Zn2Sc2S2Se3 (P-3m1)

This crystal was derived from Mg2Al2S2Se3 (P-3m1; itself a constructed crystal) by replacing Mg by Zn, then replacing Al by Sc.

Method
VASP relaxed the cell in rev-vdW-DF2, with PBE PAW potentials (S, Sc_sv, Zn, Se), a 450 eV cutoff, Gaussian smearing of 0.02 eV. A copy was also relaxed with the hybrid HSE06+D3(BJ) (VASP) and the machine-learned potential PET-MAD-S 1.6+D3(BJ).

Computing times, on virtual CPUs of a shared Intel Xeon server
Method | k-points | One run
rev-vdW-DF2 (VASP) | 8×8×2 | 2.7 min on 1 CPU
SCAN+rVV10 (VASP) | 8×8×2 | 4.1 min on 6 CPUs
r2SCANh (VASP) | 5×5×1 | 4.5 min on 6 CPUs
HSE06+D3(BJ) (VASP) | 4×4×1 | 3.9 min on 8 CPUs
PET-MAD-S 1.6+D3(BJ) | n/a | under 1 s on 1 CPU
One run is the wall time to compute the 9-atom cell from scratch, at fixed geometry with those k-points, plus any analysis of its bands, orbitals and charges, which differs between methods. Semilocal runs correct the energies, forces and stresses of HSE06+D3(BJ) (VASP) for a coarse k-mesh, and a single run's time leaves them out.

A machine-learned potential finds that this structure, once disturbed, distorts and gains at least 209 meV per atom. The formation energy's elemental references include the S8 molecule. HSE06+D3(BJ) (VASP): In tests on layered crystals, this functional made a layer's own lattice about 1% too small, and put the layers about 3% too close. The HSE06+D3(BJ) k-mesh is coarse, which can put its gap about 0.05 eV off.

Structure
The crystal is trigonal (P-3m1). Its primitive cell in POSCAR format:
Zn2Sc2S2Se3
1.0
3.9146 0 0
-1.9573 3.3901 0
0 0 15.9482
Zn Sc S Se
2 2 2 3
Direct
0.3333 0.6667 0.0969
0.6667 0.3333 0.9031
0.3333 0.6667 0.6792
0.6667 0.3333 0.3208
0.3333 0.6667 0.8277
0.6667 0.3333 0.1723
0 0 0
0.3333 0.6667 0.3977
0.6667 0.3333 0.6023

Stability
At 0 K, rev-vdW-DF2 finds it unstable, with imaginary vibration at the zone centre (down to 78i cm⁻¹).

Properties
Method | Band gap (eV) | Formation energy (eV/atom) | Volume per atom (Å³) | Harmonic-mean electron mass (m_e)
rev-vdW-DF2 | 0.48 | −1.043 | 23.52 | 0.447
HSE06+D3(BJ) | 1.29 | −1.192 | 22.43 | 0.560
PET-MAD-S 1.6+D3(BJ) | n/a | −1.208 | 23.10 | n/a

In rev-vdW-DF2 the gap is indirect; the valence edge is mainly Se p; the conduction edge is mainly Zn s and Sc d.